Relaxed crystal structures

Sr2Zn3Al (P-6m2), relaxed in r2SCAN:
{"group": "P-6m2", "cell": {"a": 4.539, "c": 8.583}, "sites": [["Sr", "2g", 0, 0, 0.2481], ["Zn", "1c", "1/3", "2/3", 0], ["Zn", "1d", "1/3", "2/3", 0.5], ["Zn", "1e", "2/3", "1/3", 0], ["Al", "1f", "2/3", "1/3", 0.5]]}

Sr2Al3Ge (P-6m2), relaxed in r2SCAN:
{"group": "P-6m2", "cell": {"a": 4.391, "c": 9.672}, "sites": [["Sr", "2g", 0, 0, 0.2468], ["Al", "1c", "1/3", "2/3", 0], ["Al", "1d", "1/3", "2/3", 0.5], ["Al", "1e", "2/3", "1/3", 0], ["Ge", "1f", "2/3", "1/3", 0.5]]}

Th2NiSi3 (P-6m2), relaxed in r2SCAN:
{"group": "P-6m2", "cell": {"a": 4.102, "c": 8.172}, "sites": [["Th", "2g", 0, 0, 0.243], ["Ni", "1c", "1/3", "2/3", 0], ["Si", "1d", "1/3", "2/3", 0.5], ["Si", "1e", "2/3", "1/3", 0], ["Si", "1f", "2/3", "1/3", 0.5]]}

Ba2Zn3Al (P-6m2), relaxed in r2SCAN:
{"group": "P-6m2", "cell": {"a": 4.641, "c": 9.343}, "sites": [["Ba", "2g", 0, 0, 0.2469], ["Zn", "1c", "1/3", "2/3", 0], ["Zn", "1d", "1/3", "2/3", 0.5], ["Zn", "1e", "2/3", "1/3", 0], ["Al", "1f", "2/3", "1/3", 0.5]]}
